Relaxed structures: P-3m1 HfS2(0001) on R-3m GaGeTe(0001)

9 cells of HfS2(0001) on 7 of GaGeTe(0001), with [2-1-10] along [41-50]; the film is strained by −1.5% and −1.5% in the plane and +0.9% along its normal. The learned potential PET-MAD placed the film on the substrate, for up to three pairs of terminations. DFT then relaxed up to 6 Å on each side of the interface, with the rest of the substrate held and the rest of the film rigid, and the same atoms of each slab alone.

The interface (28 Ga, 28 Ge, 36 Hf, 72 S and 28 Te atoms), relaxed in r2SCAN+rVV10:
192
Lattice="-2.0269 10.5322 0 -8.1077 -7.0215 0 0 0 57.6" pbc="T T F"
Te -6.073 -3.508 6.78
Te -8.1 0.002 6.78
Te -4.046 0.002 6.78
Te -10.127 3.513 6.78
Te -6.073 3.513 6.78
Te -2.019 3.513 6.78
Te -4.046 7.024 6.78
Ga -8.101 -2.338 8.037
Ga -4.047 -2.338 8.037
Ga -6.074 1.173 8.037
Ga -2.021 1.173 8.037
Ga -8.101 4.684 8.037
Ga -4.047 4.684 8.037
Ga -2.021 8.194 8.037
Ge -8.107 -2.341 10.46
Ge -4.053 -2.341 10.46
Ge -6.08 1.17 10.46
Ge -2.026 1.17 10.46
Ge -8.107 4.681 10.46
Ge -4.053 4.681 10.46
Ge -2.026 8.192 10.46
Ge -8.108 -4.681 11.272
Ge -6.081 -1.17 11.272
Ge -2.027 -1.17 11.272
Ge -8.108 2.341 11.272
Ge -4.054 2.341 11.272
Ge -6.081 5.851 11.272
Ge -2.027 5.851 11.272
Ga -8.108 -4.681 13.696
Ga -6.081 -1.17 13.696
Ga -2.027 -1.17 13.696
Ga -8.108 2.341 13.696
Ga -4.054 2.341 13.696
Ga -6.081 5.851 13.696
Ga -2.027 5.851 13.696
Te -6.081 -3.511 14.956
Te -8.108 0 14.956
Te -4.054 0 14.956
Te 0 0 14.956
Te -6.081 3.511 14.956
Te -2.027 3.511 14.956
Te -4.054 7.021 14.956
Te -8.108 -4.681 18.522
Te -6.081 -1.17 18.522
Te -2.027 -1.17 18.522
Te -8.108 2.341 18.522
Te -4.054 2.341 18.522
Te -6.081 5.851 18.522
Te -2.027 5.851 18.522
Ga -6.081 -3.511 19.782
Ga -8.108 0 19.782
Ga -4.054 0 19.782
Ga 0 0 19.782
Ga -6.081 3.511 19.782
Ga -2.027 3.511 19.782
Ga -4.054 7.021 19.782
Ge -6.081 -3.511 22.207
Ge -8.108 0 22.207
Ge -4.054 0 22.207
Ge 0 0 22.207
Ge -6.081 3.511 22.207
Ge -2.027 3.511 22.207
Ge -4.054 7.021 22.207
Ge -8.104 -2.342 22.998
Ge -4.053 -2.342 22.995
Ge -6.077 1.167 22.997
Ge -2.027 1.168 22.998
Ge -8.105 4.682 22.996
Ge -4.051 4.679 23.005
Ge -2.024 8.188 22.996
Ga -8.105 -2.336 25.422
Ga -4.059 -2.345 25.418
Ga -6.068 1.166 25.421
Ga -2.038 1.165 25.425
Ga -8.107 4.694 25.422
Ga -4.052 4.68 25.435
Ga -2.022 8.182 25.421
Te -8.121 -4.679 26.665
Te -6.076 -1.17 26.682
Te -2.027 -1.187 26.663
Te -8.096 2.346 26.65
Te -4.057 2.339 26.694
Te -2.016 5.845 26.687
Te -6.081 5.859 26.684
S -4.556 -2.624 30.122
S -7.949 -1.448 30.125
S -5.241 0.895 30.125
S -2.526 3.232 30.118
S -5.917 4.387 30.131
S -3.213 6.752 30.13
S -7.256 -4.977 30.158
S -1.844 -0.268 30.157
S -8.627 2.063 30.172
Hf -8.612 -3.4 31.596
Hf -5.912 -1.061 31.585
Hf -9.293 0.109 31.613
Hf -3.21 1.285 31.596
Hf -6.588 2.448 31.613
Hf -9.964 3.622 31.645
Hf -3.884 4.792 31.581
Hf -7.258 5.961 31.603
Hf -4.562 8.306 31.601
S -6.583 -3.003 33.053
S -3.893 -0.665 33.053
S -7.258 0.49 33.062
S -1.191 1.688 33.072
S -4.554 2.848 33.058
S -7.923 4.016 33.08
S -1.864 5.176 33.057
S -5.23 6.35 33.055
S -2.544 8.683 33.079
S -7.262 -4.955 36.061
S -4.559 -2.615 36.061
S -7.938 -1.444 36.061
S -1.857 -0.274 36.061
S -5.235 0.896 36.061
S -8.613 2.067 36.061
S -2.533 3.237 36.061
S -5.911 4.407 36.061
S -3.208 6.748 36.061
Hf -8.613 -3.394 37.522
Hf -5.911 -1.054 37.522
Hf -9.289 0.116 37.522
Hf -3.208 1.287 37.522
Hf -6.587 2.457 37.522
Hf -9.965 3.627 37.522
Hf -3.884 4.797 37.522
Hf -7.262 5.968 37.522
Hf -4.56 8.308 37.522
S -6.588 -3.004 38.983
S -3.885 -0.664 38.983
S -7.263 0.507 38.983
S -1.183 1.677 38.983
S -4.561 2.847 38.983
S -7.939 4.017 38.983
S -1.858 5.188 38.983
S -5.236 6.358 38.983
S -2.534 8.698 38.983
S -7.262 -4.955 41.999
S -4.559 -2.615 41.999
S -7.938 -1.444 41.999
S -1.857 -0.274 41.999
S -5.235 0.896 41.999
S -8.613 2.067 41.999
S -2.533 3.237 41.999
S -5.911 4.407 41.999
S -3.208 6.748 41.999
Hf -8.613 -3.394 43.46
Hf -5.911 -1.054 43.46
Hf -9.289 0.116 43.46
Hf -3.208 1.287 43.46
Hf -6.587 2.457 43.46
Hf -9.965 3.627 43.46
Hf -3.884 4.797 43.46
Hf -7.262 5.968 43.46
Hf -4.56 8.308 43.46
S -6.588 -3.004 44.921
S -3.885 -0.664 44.921
S -7.263 0.507 44.921
S -1.183 1.677 44.921
S -4.561 2.847 44.921
S -7.939 4.017 44.921
S -1.858 5.188 44.921
S -5.236 6.358 44.921
S -2.534 8.698 44.921
S -7.266 -4.954 47.931
S -4.564 -2.613 47.931
S -7.942 -1.443 47.931
S -1.861 -0.273 47.931
S -5.239 0.898 47.931
S -8.617 2.068 47.931
S -2.537 3.238 47.931
S -5.915 4.408 47.931
S -3.212 6.749 47.931
Hf -8.62 -3.399 49.39
Hf -5.917 -1.059 49.39
Hf -9.295 0.112 49.39
Hf -3.214 1.282 49.39
Hf -6.593 2.452 49.39
Hf -9.971 3.622 49.39
Hf -3.89 4.793 49.39
Hf -7.268 5.963 49.39
Hf -4.566 8.303 49.39
S -6.59 -3.004 50.852
S -3.887 -0.663 50.852
S -7.266 0.507 50.852
S -1.185 1.677 50.852
S -4.563 2.848 50.852
S -7.941 4.018 50.852
S -1.86 5.188 50.852
S -5.239 6.358 50.852
S -2.536 8.699 50.852

The strained slab of P-3m1 HfS2(0001) alone (36 Hf and 72 S atoms), relaxed in r2SCAN+rVV10:
108
Lattice="-2.0269 10.5322 0 -8.1077 -7.0215 0 0 0 34.56" pbc="T T F"
S -7.258 -4.95 6.925
S -4.556 -2.61 6.927
S -7.935 -1.44 6.926
S -1.855 -0.269 6.926
S -5.231 0.9 6.927
S -8.61 2.07 6.924
S -2.53 3.24 6.926
S -5.907 4.411 6.925
S -3.206 6.752 6.925
Hf -8.606 -3.392 8.387
Hf -5.904 -1.052 8.39
Hf -9.283 0.119 8.388
Hf -3.2 1.29 8.392
Hf -6.578 2.458 8.386
Hf -9.957 3.63 8.386
Hf -3.876 4.799 8.386
Hf -7.254 5.968 8.389
Hf -4.553 8.31 8.388
S -6.584 -3 9.847
S -3.881 -0.659 9.849
S -7.26 0.512 9.848
S -1.177 1.682 9.848
S -4.558 2.853 9.848
S -7.936 4.022 9.847
S -1.854 5.192 9.848
S -5.232 6.363 9.847
S -2.53 8.703 9.846
S -7.254 -4.952 12.844
S -4.551 -2.612 12.844
S -7.93 -1.441 12.844
S -1.849 -0.271 12.844
S -5.227 0.899 12.844
S -8.605 2.069 12.844
S -2.524 3.24 12.844
S -5.903 4.41 12.844
S -3.2 6.75 12.844
Hf -8.605 -3.392 14.305
Hf -5.903 -1.051 14.305
Hf -9.281 0.119 14.305
Hf -3.2 1.29 14.305
Hf -6.578 2.46 14.305
Hf -9.957 3.63 14.305
Hf -3.876 4.8 14.305
Hf -7.254 5.971 14.305
Hf -4.551 8.311 14.305
S -6.579 -3.001 15.767
S -3.877 -0.661 15.767
S -7.255 0.509 15.767
S -1.174 1.68 15.767
S -4.553 2.85 15.767
S -7.931 4.02 15.767
S -1.85 5.19 15.767
S -5.228 6.361 15.767
S -2.526 8.701 15.767
S -7.254 -4.952 18.782
S -4.551 -2.612 18.782
S -7.93 -1.441 18.782
S -1.849 -0.271 18.782
S -5.227 0.899 18.782
S -8.605 2.069 18.782
S -2.524 3.24 18.782
S -5.903 4.41 18.782
S -3.2 6.75 18.782
Hf -8.605 -3.392 20.244
Hf -5.903 -1.051 20.244
Hf -9.281 0.119 20.244
Hf -3.2 1.29 20.244
Hf -6.578 2.46 20.244
Hf -9.957 3.63 20.244
Hf -3.876 4.8 20.244
Hf -7.254 5.971 20.244
Hf -4.551 8.311 20.244
S -6.579 -3.001 21.705
S -3.877 -0.661 21.705
S -7.255 0.509 21.705
S -1.174 1.68 21.705
S -4.553 2.85 21.705
S -7.931 4.02 21.705
S -1.85 5.19 21.705
S -5.228 6.361 21.705
S -2.526 8.701 21.705
S -7.258 -4.951 24.714
S -4.555 -2.61 24.714
S -7.934 -1.44 24.714
S -1.853 -0.27 24.714
S -5.231 0.9 24.714
S -8.609 2.071 24.714
S -2.528 3.241 24.714
S -5.907 4.411 24.714
S -3.204 6.752 24.714
Hf -8.611 -3.396 26.174
Hf -5.909 -1.056 26.174
Hf -9.287 0.114 26.174
Hf -3.206 1.285 26.174
Hf -6.584 2.455 26.174
Hf -9.963 3.625 26.174
Hf -3.882 4.795 26.174
Hf -7.26 5.966 26.174
Hf -4.558 8.306 26.174
S -6.582 -3.001 27.636
S -3.879 -0.66 27.636
S -7.257 0.51 27.636
S -1.177 1.68 27.636
S -4.555 2.851 27.636
S -7.933 4.021 27.636
S -1.852 5.191 27.636
S -5.231 6.361 27.636
S -2.528 8.702 27.636
